Relaxed structures: amorphous SiO2/HfO2 with an oxide layer of 75% Sc and 25% Cs

Each slab has the added oxide between SiO2 below and HfO2 above. Learned potentials melted, quenched and relaxed it. DFT then relaxed only its middle, for up to 12 steps.

A slab (Cs2Hf24O106Sc6Si24), relaxed in r2SCAN:
162
Lattice="10.5 0 0 0 10.5 0 0 0 29" pbc="T T F"
O 8.869 8.301 5.154
O 10.175 5.834 5.275
O 0.759 0.532 5.412
O 6.502 7.397 5.401
O 6.655 10.052 5.404
O 6.299 2.237 5.54
O 0.396 3.266 5.457
O 8.28 4 5.556
O 0.887 8.255 5.716
Si 10.03 7.358 5.842
Si 7.415 8.677 5.798
Si 9.808 4.388 5.95
O 5.803 4.938 5.953
Si 6.811 3.659 6.147
Si 0.844 1.93 6.262
Si 6.358 0.833 6.385
Si 0.954 9.727 6.397
Si 6.037 6.415 6.596
O 2.39 1.992 6.825
O 4.859 0.7 7.101
O 2.43 9.941 7.065
O 4.779 7.23 7.238
O 7.738 0.859 7.284
O 9.678 7.114 7.405
O 7.6 8.695 7.441
O 10.159 9.803 7.419
Si 3.263 0.778 7.536
O 10.222 1.77 7.462
O 9.866 4.404 7.564
O 6.827 3.411 7.744
O 7.197 6.24 7.755
Si 9.21 0.554 7.931
Si 8.287 7.394 8.173
O 2.878 5.903 8.306
O 4.265 3.652 8.562
Si 3.914 7.117 8.581
O 2.873 8.325 8.931
O 2.997 1.167 9.048
Si 5.806 3.307 9.071
O 1.502 3.964 9.058
Si 10.375 4.104 9.054
Si 3.01 4.514 9.152
O 9.171 0.275 9.493
O 8.559 7.633 9.738
O 9.94 2.745 9.841
O 5.91 1.873 9.861
O 4.961 7.226 9.856
O 9.673 5.181 10.054
O 6.001 4.435 10.234
Si 2.02 8.529 10.28
O 5.276 9.803 10.259
O 0.718 7.619 10.368
Si 2.421 0.91 10.488
O 1.555 10.056 10.457
O 3.433 4.814 10.698
Si 9.683 7.722 10.917
Si 5.8 0.681 11.021
Si 4.837 8.434 10.958
Si 8.895 0.096 11.055
O 7.35 0.196 11.258
O 3.748 0.861 11.338
O 1.582 2.043 11.291
Si 0.002 2.494 11.337
O 3.174 8.208 11.444
Si 4.919 4.646 11.456
O 9.45 9.17 11.61
Si 9.288 5.011 11.678
O 9.648 1.252 11.93
O 9.559 6.608 12.083
O 10.456 3.887 12.161
O 7.951 4.564 12.336
O 5.087 5.914 12.423
O 5.431 8.433 12.447
O 4.808 3.429 12.482
O 5.631 0.922 12.701
Sc 3.745 1.915 12.999
Sc 3.85 7.079 13.268
O 3.416 0.094 13.961
Sc 5.224 9.876 13.995
Cs 7.428 2.737 14.434
Cs 7.424 6.648 14.417
O 2.792 6.232 14.8
O 3.239 2.599 14.933
O 4.549 8.12 14.858
Sc 3.529 4.472 15.659
O 5.247 0.249 15.851
Hf 3.381 0.788 15.867
O 5.337 4.905 16.009
Hf 3.112 7.861 16.197
O 2.15 9.641 16.221
O 3.359 3.853 17.602
O 3.023 6.409 17.644
O 4.165 8.636 17.678
O 7.272 3.647 17.834
O 3.417 0.92 17.893
O 0.085 3.691 17.942
O 7.206 8.893 17.895
O 10.425 8.903 17.927
O 7.214 0.915 17.981
O 10.457 0.932 17.959
Hf 5.624 4.83 17.994
O 7.233 6.141 17.954
O 0.047 6.163 18.007
Sc 5.551 10.095 18.207
Sc 1.555 10.152 18.231
Hf 1.72 4.895 18.409
Hf 8.894 4.853 18.427
Hf 8.821 10.091 18.41
Hf 7.078 2.242 19.44
O 5.281 3.354 19.378
Hf 3.694 7.566 19.437
Hf 0.095 2.245 19.478
Hf 3.566 2.204 19.464
Hf 0.1 7.572 19.47
Hf 7.087 7.563 19.455
O 1.934 8.619 19.493
O 1.888 3.394 19.744
O 5.233 6.096 19.683
O 8.838 3.396 19.806
O 5.39 8.673 19.797
O 1.786 0.892 19.92
O 5.31 0.906 19.882
O 8.822 8.662 19.858
O 8.846 0.886 19.979
O 1.855 6.131 19.977
O 8.85 6.138 19.972
O 0.076 2.031 21.588
O 3.579 2.026 21.588
O 7.084 2.03 21.592
O 0.08 7.281 21.601
O 3.582 7.276 21.597
O 7.087 7.279 21.596
O 3.579 4.75 21.786
O 0.083 4.754 21.796
O 7.084 4.753 21.791
O 0.084 10.001 21.788
O 3.585 9.999 21.782
O 7.088 10.001 21.786
Hf 1.834 0.616 22.068
Hf 5.336 0.617 22.071
Hf 8.835 0.621 22.074
Hf 1.832 5.868 22.084
Hf 5.332 5.867 22.077
Hf 8.834 5.87 22.085
Hf 0.081 3.279 23.178
Hf 3.58 3.279 23.174
Hf 7.082 3.281 23.178
Hf 0.084 8.535 23.183
Hf 3.585 8.533 23.178
Hf 7.086 8.533 23.179
O 1.83 1.985 23.539
O 5.331 1.986 23.544
O 8.832 1.988 23.549
O 5.337 7.237 23.549
O 1.833 4.427 23.611
O 5.328 4.427 23.601
O 8.831 4.43 23.61
O 1.834 7.24 23.555
O 8.833 7.24 23.558
O 1.837 9.682 23.602
O 5.335 9.679 23.6
O 8.835 9.684 23.606

A slab (Cs2Hf24O106Sc6Si24), relaxed in r2SCAN:
162
Lattice="10.5 0 0 0 10.5 0 0 0 29" pbc="T T F"
O 4.819 0.511 5.365
O 2.461 5.691 5.529
O 5.513 8.206 5.517
O 1.726 8.403 5.632
O 7.354 10.024 5.633
O 10.147 10.12 5.605
O 2.208 0.648 5.693
O 3.628 3.132 5.719
O 5.112 5.533 5.706
O 7.657 6.452 5.67
O 10.402 6.494 5.899
Si 3.611 1.467 6.042
Si 5.764 9.775 5.96
Si 3.704 4.766 6.132
Si 6.106 6.777 6.109
Si 1.202 9.896 6.112
Si 1.471 6.856 6.167
Si 8.765 9.824 6.45
Si 8.962 6.721 6.641
O 8.879 8.307 7.046
O 8.666 0.412 7.639
O 3.866 1.414 7.642
O 5.441 9.821 7.567
O 6.324 6.992 7.714
O 1.096 9.805 7.716
O 8.414 3.063 7.787
O 3.632 4.993 7.752
O 1.766 6.825 7.776
O 8.94 5.704 7.92
Si 7.987 1.631 8.436
Si 5.03 0.634 8.459
O 6.371 1.542 8.509
Si 3.048 6.274 8.597
Si 8.961 4.293 8.717
O 4.09 7.516 8.795
O 0.965 1.425 9.008
O 0.04 3.918 9.078
Si 5.642 7.119 9.177
Si 1.118 10.338 9.222
O 8.945 1.765 9.803
Si 10.473 2.409 9.792
O 5.708 5.669 9.888
O 4.828 0.237 9.967
O 7.986 4.361 10.002
O 2.3 5.985 10.036
O 10.424 9.719 10.129
O 2.429 9.955 10.076
O 10.069 7.096 10.265
O 6.205 8.102 10.357
Si 6.552 4.567 10.736
Si 0.974 6.425 10.865
O 5.546 3.381 11.04
Si 3.681 10.335 11.016
Si 10.295 8.486 11.156
O 0.558 2.537 11.264
O 0.476 5.158 11.733
O 1.206 7.822 11.769
O 4.236 9.04 11.842
Si 5.708 8.358 11.905
O 3.498 1.051 12.022
Si 1.105 3.707 12.238
O 7.14 5.14 12.192
O 2.686 3.826 12.288
O 9.286 8.938 12.327
Hf 4.361 2.768 12.615
O 6.749 9.334 12.672
O 5.533 7.047 12.85
O 6.32 2.302 13.443
Si 8.182 9.449 13.423
Sc 8.977 4.746 13.505
Si 6.226 5.703 13.49
O 0.242 3.491 13.554
O 8.401 0.523 13.901
O 5.072 4.65 13.895
Si 7.506 1.828 14.412
O 9.969 6.01 14.396
Cs 2.442 6.389 14.421
O 3.826 2.34 14.506
O 7.369 5.835 14.596
O 8.538 3.052 14.726
O 8.365 8.705 14.832
Cs 3.183 10.133 14.898
Sc 5.253 3.115 15.401
Sc 0.098 3.011 15.538
O 6.663 1.501 15.782
Sc 9.174 7.003 15.825
O 0.507 1.09 15.914
O 1.245 4.487 15.985
O 0.232 8.458 16.008
Sc 9.64 10.093 16.053
O 5.13 3.194 17.396
O 7.822 6.779 17.543
O 7.915 10.096 17.547
O 10.344 3.028 17.628
O 10.363 6.468 17.565
O 5.303 9.991 17.62
O 2.412 6.607 17.702
O 5.259 6.621 17.685
O 2.428 10.032 17.701
O 2.391 2.961 17.819
O 7.609 3.095 17.848
Hf 6.486 1.311 17.913
Hf 1.182 4.803 17.924
O 10.458 10.08 17.89
Hf 1.1 8.257 17.985
Hf 1.132 1.312 18.08
Sc 6.378 4.858 18.126
Hf 6.355 8.301 18.099
Hf 3.808 3.084 19.208
Hf 9.037 3.104 19.249
Hf 9.053 6.52 19.224
Hf 3.796 6.558 19.211
Hf 3.801 10.065 19.192
O 4.944 1.367 19.261
Hf 9.034 10.077 19.319
O 10.189 4.804 19.437
O 10.174 8.233 19.45
O 10.176 1.369 19.531
O 4.931 4.791 19.462
O 4.933 8.322 19.525
O 7.63 1.21 19.649
O 2.438 4.83 19.647
O 2.435 1.241 19.706
O 7.668 4.923 19.691
O 2.413 8.321 19.665
O 7.634 8.364 19.681
O 3.555 3.062 21.349
O 3.551 6.561 21.348
O 3.556 10.075 21.35
O 8.808 3.063 21.367
O 8.803 6.566 21.366
O 8.812 10.072 21.367
O 1.023 6.561 21.549
O 1.026 3.062 21.553
O 6.282 3.065 21.559
O 6.277 6.566 21.553
O 1.028 10.064 21.555
O 6.283 10.067 21.558
Hf 2.143 1.315 21.835
Hf 2.139 4.812 21.832
Hf 7.393 4.815 21.849
Hf 2.138 8.313 21.831
Hf 7.392 8.316 21.85
Hf 7.397 1.316 21.852
Hf 4.802 3.064 22.94
Hf 10.06 3.06 22.95
Hf 4.801 6.564 22.937
Hf 10.057 6.561 22.949
Hf 4.805 10.067 22.938
Hf 10.062 10.063 22.95
O 3.512 1.319 23.31
O 8.766 1.315 23.328
O 3.508 4.816 23.306
O 8.762 4.814 23.323
O 3.509 8.316 23.3
O 8.762 8.315 23.323
O 0.709 1.312 23.37
O 5.952 1.315 23.372
O 0.705 4.811 23.367
O 5.948 4.817 23.367
O 0.705 8.309 23.365
O 5.947 8.315 23.368

A slab (Cs2Hf24O106Sc6Si24), relaxed in r2SCAN:
162
Lattice="10.5 0 0 0 10.5 0 0 0 29" pbc="T T F"
O 3.032 5.545 5.204
O 1.016 7.548 5.238
O 3.666 2.724 5.281
O 10.329 9.98 5.429
O 8.821 7.913 5.505
O 6.169 8.656 5.629
O 4.324 0.111 5.665
O 1.853 0.997 5.812
O 9.912 2.078 5.925
O 6.963 6.157 5.869
Si 2.386 6.914 5.886
O 3.54 8.05 5.866
Si 10.304 8.427 5.907
Si 3.625 4.202 5.97
Si 3.38 1.358 6.132
Si 0.332 0.782 6.247
Si 7.364 7.682 6.172
Si 4.714 9.126 6.21
O 5.187 4.408 6.338
O 7.902 3.769 6.357
O 10.488 4.592 6.649
Si 6.7 4.818 6.715
Si 9.413 3.357 6.793
O 2.556 3.998 7.194
O 1.871 6.428 7.369
O 10.494 8.426 7.537
Si 1.29 4.928 7.605
O 3.558 1.579 7.739
O 7.48 7.823 7.772
O 4.841 9.188 7.811
O 0.295 0.471 7.851
O 6.757 5.049 8.326
O 9.469 2.91 8.353
Si 10.331 9.633 8.627
O 4.723 3.605 8.953
O 8.775 9.814 8.985
Si 4.317 2.056 9.057
O 0.889 4.517 9.122
O 5.512 0.948 9.216
Si 7.794 8.533 9.188
Si 5.204 9.849 9.207
Si 5.788 4.644 9.628
Si 10.208 3.526 9.678
O 6.45 9.091 9.853
O 0.754 9.281 9.866
O 3.896 9.475 10.064
O 5.029 5.965 10.252
O 8.529 7.583 10.253
O 3.37 1.862 10.358
O 9.194 4.432 10.545
O 0.269 2.381 10.707
O 6.361 3.849 10.936
Si 0.805 9.2 11.449
Si 3.786 9.167 11.621
Si 4.557 6.295 11.803
Si 3.594 1.69 11.935
Si 8.709 7.756 11.881
O 2.263 8.658 11.858
O 0.471 0.138 12.067
Si 9.128 4.787 12.122
O 4.717 7.938 12.127
O 10.421 7.971 12.072
Si 0.575 1.77 12.188
O 3.047 5.918 12.169
O 3.958 0.125 12.34
O 8.479 6.237 12.389
O 2.154 2.072 12.633
O 4.67 2.713 12.588
Si 6.181 3.91 12.625
O 7.989 8.821 12.73
O 7.968 3.83 12.827
O 0.095 4.827 12.799
O 5.564 5.447 12.772
Sc 1.552 6.705 13.169
O 10.206 2.245 13.447
O 6.16 3.469 14.265
O 2.229 8.141 14.437
Sc 0.75 3.872 14.573
O 7.395 0.912 14.71
Sc 8.11 2.684 14.669
Cs 9.77 9.941 14.68
Sc 4.295 2.588 14.809
O 1.247 5.762 14.909
O 4.466 0.618 15.044
Cs 7.338 6.606 15.107
Sc 3.908 9.165 15.218
O 2.518 3.291 15.62
O 9.706 3.483 15.773
O 5.833 9.016 16.075
Hf 6.213 0.695 16.238
Sc 1.357 7.326 16.22
O 9.827 7.639 16.416
O 5.096 2.535 16.606
O 3.102 8.517 16.794
O 7.536 2.427 16.871
Hf 2.715 3.767 17.593
O 7.735 10.091 17.724
Hf 9.357 3.381 17.797
O 2.058 6.076 17.782
O 4.872 0.023 17.873
O 7.809 4.714 17.947
O 4.496 4.763 17.874
O 0.859 8.882 18.033
Hf 6.13 3.481 18.069
O 0.768 3.95 18.082
Hf 6.02 8.818 18.127
Hf 9.422 8.518 18.176
O 7.5 7.471 18.485
O 3.287 2.245 18.678
O 4.626 7.597 18.812
Hf 2.634 8.513 18.753
O 9.273 1.844 18.923
O 9.84 6.916 19.328
O 6.208 2.015 19.41
Hf 0.931 5.613 19.502
Hf 7.945 0.587 19.579
Hf 4.378 0.899 19.573
Hf 4.155 5.845 19.607
Hf 8.03 5.875 19.6
O 9.556 4.522 19.948
O 6.1 4.906 19.931
O 9.286 9.668 19.948
O 2.652 4.497 19.977
O 6.15 9.846 19.989
O 2.918 10.006 19.965
O 2.42 7.05 20.073
O 0.863 0.526 21.673
O 4.37 0.528 21.668
O 7.873 0.523 21.677
O 0.86 5.774 21.673
O 4.369 5.773 21.669
O 7.865 5.773 21.673
O 0.864 3.249 21.861
O 7.864 3.245 21.862
O 4.367 3.252 21.862
O 0.868 8.502 21.864
O 4.372 8.503 21.852
O 7.874 8.498 21.864
Hf 2.614 4.37 22.154
Hf 6.118 4.37 22.156
Hf 9.613 4.368 22.154
Hf 2.621 9.621 22.151
Hf 6.124 9.621 22.151
Hf 9.621 9.621 22.162
Hf 4.368 7.038 23.246
Hf 0.866 1.785 23.253
Hf 4.368 1.786 23.251
Hf 7.866 1.784 23.257
Hf 0.865 7.035 23.253
Hf 7.867 7.033 23.255
O 2.622 0.497 23.618
O 6.118 0.497 23.62
O 9.621 0.496 23.634
O 2.615 5.749 23.619
O 6.118 5.748 23.625
O 9.615 5.744 23.625
O 2.615 2.938 23.681
O 6.116 2.939 23.686
O 9.614 2.937 23.682
O 2.621 8.188 23.676
O 6.116 8.189 23.676
O 9.618 8.186 23.689

A slab (Cs2Hf24O106Sc6Si24), relaxed in r2SCAN:
162
Lattice="10.5 0 0 0 10.5 0 0 0 29" pbc="T T F"
O 9.397 2.346 5.204
O 0.727 4.237 5.237
O 8.346 4.826 5.211
Si 9.644 3.925 5.606
O 1.41 1.772 5.673
O 10.32 10.194 5.694
O 6.551 6.678 5.817
O 3.377 3.662 5.881
Si 10.37 1.303 5.99
Si 1.814 3.294 6.084
O 2.364 9.515 6.199
Si 7.235 5.285 6.327
O 4.699 8.564 6.423
O 6.019 4.172 6.472
Si 0.819 9.331 6.649
O 4.219 6.012 6.742
Si 5.361 7.169 6.809
Si 4.443 4.417 6.865
O 0.429 7.787 6.978
O 9.6 4.135 7.192
Si 3.451 9.07 7.327
O 9.992 1.498 7.571
O 1.483 3.366 7.682
O 7.773 5.666 7.837
O 0.869 9.965 8.149
O 2.749 7.837 8.164
Si 0.24 4.218 8.311
Si 1.226 7.245 8.326
O 5.928 7.349 8.337
O 4.053 10.207 8.33
O 4.112 3.984 8.389
O 0.948 5.666 8.422
Si 10.428 0.563 8.825
Si 7.139 6.541 9.04
O 9.073 10.323 9.285
O 6.42 10.075 9.351
O 10.15 3.759 9.728
O 0.717 7.813 9.775
Si 4.863 9.835 9.792
Si 3.945 3.627 9.893
O 8.129 7.503 9.861
O 0.584 1.381 10.042
O 6.59 5.551 10.195
Si 7.736 10.495 10.164
O 3.079 2.334 10.263
O 5.44 3.3 10.415
O 3.23 4.913 10.624
O 4.659 8.431 10.563
O 7.613 1.522 10.657
Si 0.189 2.723 10.864
O 4.574 0.425 10.989
Si 6.317 4.368 11.223
Si 0.693 7.706 11.386
Si 8.165 7.957 11.451
O 7.94 9.571 11.488
Si 3.531 1.479 11.582
O 1.273 3.555 11.714
Si 2.103 4.915 11.797
O 1.277 6.252 11.802
O 9.665 2.353 12.022
O 9.68 7.702 11.959
Si 8.062 2.136 12.09
O 7.483 3.674 12.057
O 1.577 8.832 12.119
Sc 5.065 7.278 12.157
O 2.247 0.845 12.286
O 5.285 5.013 12.334
O 7.027 7.316 12.364
O 4.225 2.522 12.678
O 2.874 4.779 13.234
Si 1.672 10.092 13.179
Si 4.348 4.018 13.295
O 7.727 1.264 13.354
O 4.111 7.346 13.823
O 0.221 10.413 13.75
Sc 8.847 10.301 14.337
O 2.742 9.896 14.375
O 4.777 4.213 14.779
Cs 0.225 2.965 15.129
O 8.758 8.436 15.185
Sc 3.45 5.732 15.305
Cs 5.918 1.804 15.446
Hf 3.778 8.607 15.468
O 5.612 9.319 15.468
O 1.925 7.296 15.577
O 8.813 0.646 16.011
O 9.303 5.929 16.127
Hf 10.442 7.542 16.084
Sc 6.94 7.982 16.09
O 5.104 6.679 16.225
O 2.508 4.542 16.484
O 0.014 9.11 17.476
O 3.526 9.053 17.501
O 7.178 4.21 17.747
O 7.167 9.273 17.697
O 7.243 6.76 17.8
O 0.219 1.234 17.902
O 3.651 1.162 17.854
O 0.064 4.072 17.879
O 0.282 6.653 17.938
Hf 8.882 0.143 17.951
O 7.071 1.297 17.981
Hf 5.547 5.545 18.012
Hf 8.902 5.283 18.082
Sc 1.896 0.039 18.154
Hf 1.792 5.227 18.188
O 3.596 6.258 18.204
Sc 5.402 10.48 18.208
O 5.098 3.766 18.997
Hf 7.089 2.739 19.323
Hf 3.64 2.426 19.419
Hf 0.1 2.628 19.369
O 2.043 3.718 19.436
Hf 3.554 7.896 19.366
Hf 0.132 8.012 19.444
Hf 7.201 8.03 19.427
O 5.326 9.005 19.536
O 1.873 9.079 19.53
O 8.836 3.798 19.599
O 8.928 9.146 19.553
O 8.904 1.32 19.769
O 5.589 6.492 19.799
O 8.904 6.568 19.79
O 1.889 1.24 19.863
O 5.379 1.298 19.884
O 1.818 6.573 19.917
O 0.141 2.449 21.501
O 3.647 2.445 21.499
O 7.147 2.447 21.5
O 0.139 7.7 21.513
O 3.646 7.697 21.511
O 7.148 7.699 21.512
O 0.149 5.173 21.707
O 3.649 5.171 21.703
O 7.15 5.172 21.704
O 0.148 10.421 21.699
O 3.648 10.418 21.696
O 7.149 10.419 21.699
Hf 1.898 1.034 21.982
Hf 5.4 1.033 21.982
Hf 8.898 1.037 21.985
Hf 1.899 6.286 21.996
Hf 5.401 6.285 21.996
Hf 8.898 6.289 21.999
Hf 0.149 3.697 23.088
Hf 3.649 3.696 23.085
Hf 7.15 3.696 23.087
Hf 0.148 8.953 23.095
Hf 3.649 8.952 23.091
Hf 7.149 8.951 23.094
O 1.898 2.404 23.453
O 5.398 2.402 23.454
O 8.897 2.404 23.459
O 1.902 4.844 23.519
O 5.399 4.843 23.518
O 8.9 4.845 23.52
O 1.896 7.657 23.466
O 5.398 7.656 23.468
O 8.896 7.657 23.474
O 1.9 10.099 23.513
O 5.397 10.099 23.514
O 8.899 10.1 23.516

A slab (Cs2Hf24O106Sc6Si24), relaxed in r2SCAN:
162
Lattice="10.5 0 0 0 10.5 0 0 0 29" pbc="T T F"
O 9.19 0.723 5.131
O 6.332 1.3 5.111
O 3.861 0.31 5.274
O 1.359 10.039 5.357
O 3.289 8.157 5.537
O 3.444 5.372 5.69
Si 7.74 1.018 5.885
Si 2.856 9.693 5.92
Si 10.483 0.13 6.002
Si 4.929 1.329 5.964
O 4.402 2.863 6.044
Si 3.821 6.833 6.317
O 5.456 6.79 6.334
Si 3.469 4.04 6.64
O 7.414 4.981 6.603
O 1.947 3.514 6.689
O 8.003 7.577 6.7
O 7.447 10.14 6.667
O 9.841 3.925 6.838
O 0.426 1.409 6.872
O 7.867 2.301 6.872
O 9.927 9.384 6.876
Si 6.879 6.454 7.028
Si 0.567 2.962 7.264
Si 8.284 3.799 7.299
Si 8.409 9.022 7.305
O 5.157 0.792 7.498
O 3.045 9.826 7.55
O 3.082 6.84 7.795
O 3.98 4.497 8.145
O 5.314 8.679 8.318
Si 4.472 10.071 8.323
O 6.716 6.516 8.648
O 0.556 2.949 8.882
O 8.104 3.951 8.891
O 8.279 9.181 8.897
Si 3.386 5.786 9.008
Si 5.707 7.508 9.428
O 2.091 5.487 9.93
O 4.472 6.576 9.921
O 4.191 10.432 9.88
Cs 0.981 9.636 9.953
Si 0.319 2.774 10.444
Si 8.488 4.534 10.388
Si 7.712 9.274 10.414
O 8.422 6.122 10.633
O 6.467 8.238 10.62
O 7.333 0.25 10.718
O 10.26 4.37 10.735
O 9.805 1.692 10.938
O 1.778 2.74 11.095
Si 1.093 5.458 11.239
O 0.297 6.873 11.289
O 8.96 8.672 11.26
O 7.776 3.647 11.445
Si 4.313 0.115 11.521
Si 9.215 7.13 11.646
O 5.314 1.407 11.854
Sc 7.946 1.711 11.865
O 2.785 0.609 11.981
Si 2.266 2.056 12.493
O 4.552 9.383 12.469
O 1.649 5.002 12.619
O 3.593 2.854 13.067
O 8.809 6.919 13.165
Si 5.064 2.115 13.312
O 6.121 3.309 13.583
O 8.063 1.229 13.715
O 1.242 2.196 13.692
O 9.139 9.406 14.215
Sc 2.479 4.319 14.39
O 4.991 1.016 14.465
Si 8.892 7.835 14.544
Sc 4.158 9.658 14.497
O 4.382 4.963 14.554
Si 8.586 0.293 14.919
Si 5.732 4.163 14.934
O 4.994 7.992 15.144
O 10.156 7.219 15.306
O 2.237 5.966 15.436
O 7.573 7.705 15.398
O 2.381 10.216 15.359
Sc 1.216 1.345 15.632
O 9.785 1.02 15.713
O 6.661 5.148 15.786
Cs 9.473 4.158 15.98
O 7.347 10.442 15.968
O 5.476 3.056 16.078
O 2.125 3.207 16.086
Sc 4.218 6.424 16.07
Hf 1.134 7.138 16.576
Sc 5.84 1.224 16.75
Hf 6.366 8.587 16.66
O 4.706 9.971 16.659
O 2.995 7.724 17.238
O 0.72 8.984 17.427
Hf 2.743 9.751 17.425
O 4.197 4.891 17.555
O 1.519 1.08 17.726
O 5.536 7.051 17.689
O 7.298 2.532 17.837
Hf 6.331 4.348 17.756
O 4.222 1.924 17.977
Hf 2.81 3.368 18.026
O 0.398 6.244 18.103
O 7.911 8.287 18.099
O 7.991 5.339 18.203
O 0.846 3.598 18.74
Hf 9.672 8.844 18.664
O 6.235 0.188 18.753
O 9.484 0.186 19.228
O 3.309 9.889 19.27
Hf 4.273 6.441 19.389
Hf 7.668 1.463 19.503
Hf 0.618 1.715 19.476
Hf 7.434 6.684 19.513
O 2.891 4.816 19.597
O 5.879 5.187 19.595
Hf 4.464 0.911 19.679
Hf 1.12 5.61 19.819
O 2.568 2.135 20.021
O 2.367 7.221 20.036
O 9.358 2.541 20.114
O 9.401 7.502 20.096
O 5.792 7.71 20.133
O 5.969 2.33 20.168
O 0.686 1.137 21.715
O 4.182 1.137 21.717
O 7.685 1.137 21.716
O 0.686 6.388 21.719
O 4.183 6.387 21.72
O 7.682 6.389 21.72
O 0.683 3.659 21.908
O 4.184 3.659 21.913
O 7.684 3.659 21.911
O 0.684 8.908 21.91
O 4.187 8.911 21.909
O 7.683 8.909 21.913
Hf 2.433 2.541 22.201
Hf 5.934 2.542 22.201
Hf 9.434 2.541 22.2
Hf 2.435 7.791 22.203
Hf 5.933 7.79 22.206
Hf 9.434 7.791 22.205
Hf 0.684 5.124 23.298
Hf 4.183 5.125 23.301
Hf 7.684 5.125 23.299
Hf 0.685 10.376 23.297
Hf 4.185 10.376 23.298
Hf 7.685 10.374 23.299
O 2.433 1.165 23.673
O 5.935 1.159 23.668
O 9.434 1.161 23.669
O 2.431 3.973 23.727
O 5.935 3.97 23.73
O 9.434 3.971 23.728
O 2.434 6.415 23.676
O 5.931 6.41 23.676
O 9.434 6.412 23.673
O 2.435 9.225 23.726
O 5.933 9.219 23.735
O 9.435 9.221 23.731

A slab (Cs2Hf24O106Sc6Si24), relaxed in r2SCAN:
162
Lattice="10.5 0 0 0 10.5 0 0 0 29" pbc="T T F"
O 3.067 4.83 5.225
O 5.625 4.54 5.345
O 4.667 7.1 5.293
O 2.52 8.545 5.42
O 5.421 1.825 5.606
O 1.335 2.779 5.635
Si 4.436 5.567 5.739
O 4.965 9.688 5.738
O 0.708 10.421 5.678
O 0.04 7.7 5.755
O 9.241 5.176 5.866
Si 4.02 8.399 6.03
O 3.071 0.876 6.127
O 7.597 3.036 6.104
Si 1.106 8.886 6.138
Si 1.522 1.25 6.241
Si 5.995 3.208 6.21
Si 2.011 4.146 6.267
Si 4.64 0.647 6.372
Si 10.241 6.297 6.533
O 1.077 5.396 6.721
Si 8.636 4.002 6.835
O 4.352 5.691 7.36
O 9.753 3.099 7.576
O 2.792 3.655 7.62
O 5.402 3.393 7.734
O 3.855 8.33 7.659
O 1.115 1.322 7.786
O 1.316 8.785 7.764
O 5.012 0.699 7.956
O 7.817 4.798 7.991
O 9.558 6.74 7.952
Si 4.153 4.334 8.219
Si 10.461 2.067 8.594
Si 2.661 8.774 8.682
Si 8.626 5.834 8.921
O 2.942 10.247 9.239
Si 4.09 0.867 9.313
O 9.62 0.867 9.355
O 3.547 2.344 9.713
O 4.211 4.951 9.699
O 0.711 2.871 9.783
O 7.646 6.755 9.804
O 9.504 4.95 9.939
O 2.38 7.785 9.915
Cs 7.347 2.497 10.492
Si 9.945 0.13 10.822
O 4.748 0.738 10.822
O 0.463 9.374 10.756
Si 1.301 8.016 11.107
O 0.351 6.731 11.236
Si 4.548 4.996 11.283
Si 3.962 2.127 11.45
Si 0.833 2.71 11.389
Si 7.295 6.622 11.395
O 8.538 10.148 11.407
Si 9.965 5.41 11.451
O 4.912 3.443 11.639
O 5.98 5.724 11.559
O 0.004 1.353 11.743
O 2.361 2.492 11.963
O 0.166 4.06 12.002
O 7.051 8.074 11.987
O 8.531 5.811 12.138
O 3.405 5.545 12.215
O 2.129 8.125 12.483
Si 7.616 9.475 12.592
O 6.362 0.015 12.671
O 4.312 1.65 13.148
Si 5.125 0.318 13.657
O 3.952 9.669 13.666
Si 2.414 9.051 13.797
Sc 2.518 6.107 13.926
O 8.301 9.261 13.99
O 1.254 10.094 13.983
O 0.677 5.795 14.076
Sc 2.631 2.607 14.298
O 0.629 2.687 14.464
Cs 6.89 4.434 14.924
O 2.668 4.424 15.029
O 2.77 7.965 14.959
O 5.683 0.282 15.17
Sc 0.471 0.817 15.374
Hf 0.501 4.471 15.566
O 2.501 1.316 15.736
Sc 7.61 9.674 15.837
O 9.055 0.804 15.862
O 9.329 5.407 16.024
O 5.933 8.106 16.028
Sc 4.335 9.191 15.954
O 0.43 2.735 17.245
O 8.238 8.342 17.216
O 0.954 5.305 17.419
O 4.155 0.141 17.52
O 0.663 0.214 17.488
O 7.452 2.779 17.497
O 4.128 2.721 17.568
O 4.122 5.565 17.553
O 7.357 5.726 17.633
Hf 9.392 6.699 17.608
O 0.579 7.866 17.554
O 3.869 8.082 17.559
O 7.335 0.218 17.65
Hf 2.373 1.532 17.796
Hf 9.173 1.558 17.794
Hf 5.672 6.857 17.758
Hf 5.771 1.603 18.043
Sc 2.305 6.816 18.021
Hf 0.56 9.304 19.049
Hf 0.562 4.12 19.058
Hf 4.049 4.215 19.072
Hf 7.525 4.248 19.056
O 5.913 8.32 19.114
Hf 7.723 9.309 19.119
O 2.25 3.016 19.194
O 9.287 3.056 19.236
Hf 4.016 9.408 19.166
O 9.292 0.301 19.432
O 5.823 3.082 19.413
O 9.384 5.552 19.354
O 9.353 8.213 19.447
O 2.389 0.325 19.484
O 2.28 8.292 19.46
O 5.686 0.353 19.613
O 2.319 5.514 19.584
O 5.743 5.596 19.562
O 0.558 4.428 21.202
O 4.056 4.426 21.204
O 7.555 4.427 21.202
O 0.557 9.678 21.201
O 4.056 9.676 21.202
O 7.557 9.677 21.199
O 0.558 1.705 21.395
O 4.058 1.704 21.396
O 7.557 1.704 21.395
O 0.558 6.954 21.396
O 4.057 6.953 21.399
O 7.558 6.953 21.395
Hf 2.307 0.591 21.686
Hf 5.807 0.591 21.684
Hf 9.308 0.592 21.684
Hf 2.306 5.84 21.688
Hf 5.807 5.84 21.687
Hf 9.308 5.84 21.686
Hf 0.558 3.176 22.785
Hf 4.058 3.176 22.786
Hf 7.557 3.176 22.785
Hf 0.558 8.428 22.785
Hf 4.058 8.426 22.786
Hf 7.558 8.426 22.783
O 2.308 2.029 23.21
O 5.807 2.03 23.21
O 9.307 2.029 23.209
O 2.304 4.471 23.162
O 5.807 4.472 23.161
O 9.307 4.47 23.159
O 2.307 7.28 23.211
O 5.809 7.281 23.209
O 9.307 7.279 23.21
O 2.305 9.721 23.159
O 5.808 9.722 23.158
O 9.306 9.72 23.156
